Relaxed structures: P63/m Si3N4(0001) on Fm-3m CeO2(111)

1 cell of Si3N4(0001) on 4 of CeO2(111), with [2-1-10] along [10-1]; the film is strained by +0.9% and +0.9% in the plane and −0.2% along its normal. The learned potential PET-MAD placed the film on the substrate, for up to three pairs of terminations. DFT then relaxed up to 6 Å on each side of the interface, with the rest of the substrate held and the rest of the film rigid, and the same atoms of each slab alone.

The strained slab of P63/m Si3N4(0001) alone (52 N and 39 Si atoms), relaxed in r2SCAN+rVV10:
91
Lattice="7.6681 0 0 -3.8341 6.6408 0 0 0 32" pbc="T T F"
N 5.751 3.317 7.078
N -0.5 0.866 7.288
N 2.92 3.316 7.287
N -0.502 5.77 7.288
Si 5.786 1.632 7.535
Si 4.275 4.13 7.533
Si -0.475 4.189 7.534
Si 3.319 0.08 8.674
Si 0.33 0.401 8.674
N 1.917 1.104 8.717
Si 2.102 2.829 8.673
N 4.713 1.161 8.768
N 0.47 3.496 8.767
N 4.403 5.294 8.766
N 7.147 0.833 10.193
Si 5.573 1.572 10.237
N 5.751 3.317 10.179
N 2.902 3.351 10.193
Si -0.316 4.035 10.236
Si 4.33 4.345 10.236
N -0.463 5.768 10.193
Si 3.312 0.065 11.647
Si 0.322 0.416 11.645
Si 2.12 2.83 11.646
N 1.918 1.103 11.655
N 4.723 1.095 11.663
N 0.522 3.537 11.662
N 4.344 5.32 11.662
N 7.139 0.874 13.103
Si 5.548 1.586 13.105
N 2.943 3.338 13.102
N 5.752 3.316 13.103
Si -0.317 4.005 13.103
Si 4.358 4.359 13.102
N -0.491 5.739 13.105
Si 3.314 0.062 14.553
Si 0.319 0.416 14.551
N 1.919 1.103 14.552
N 4.728 1.081 14.553
Si 2.122 2.832 14.551
N 0.531 3.546 14.552
N 4.331 5.322 14.55
N 7.139 0.874 15.999
Si 5.548 1.586 16.002
N 2.943 3.338 15.999
N 5.752 3.316 16
Si -0.317 4.005 16
Si 4.358 4.359 15.998
N -0.491 5.739 16.002
Si 3.314 0.062 17.45
Si 0.319 0.416 17.448
N 1.919 1.103 17.448
N 4.728 1.081 17.449
Si 2.122 2.832 17.447
N 0.531 3.546 17.448
N 4.331 5.322 17.447
N 7.139 0.874 18.896
Si 5.548 1.586 18.898
N 2.943 3.338 18.895
N 5.752 3.316 18.896
Si -0.317 4.005 18.896
Si 4.358 4.359 18.895
N -0.491 5.739 18.898
Si 3.313 0.067 20.348
Si 0.324 0.416 20.347
N 1.92 1.104 20.342
N 4.722 1.097 20.334
Si 2.118 2.83 20.346
N 0.52 3.534 20.333
N 4.345 5.32 20.332
N 7.148 0.829 21.801
Si 5.574 1.568 21.755
N 5.751 3.316 21.817
N 2.897 3.355 21.8
Si -0.315 4.037 21.753
Si 4.327 4.345 21.752
N -0.458 5.769 21.802
N 4.707 1.174 23.225
N 0.46 3.485 23.224
N 4.416 5.295 23.222
Si 3.319 0.083 23.322
Si 0.337 0.402 23.32
N 1.92 1.104 23.269
Si 2.099 2.826 23.32
Si 5.802 1.634 24.44
Si 4.266 4.115 24.437
Si -0.48 4.203 24.443
N -0.491 0.866 24.704
N 2.91 3.315 24.707
N -0.497 5.779 24.71
N 5.751 3.319 24.898
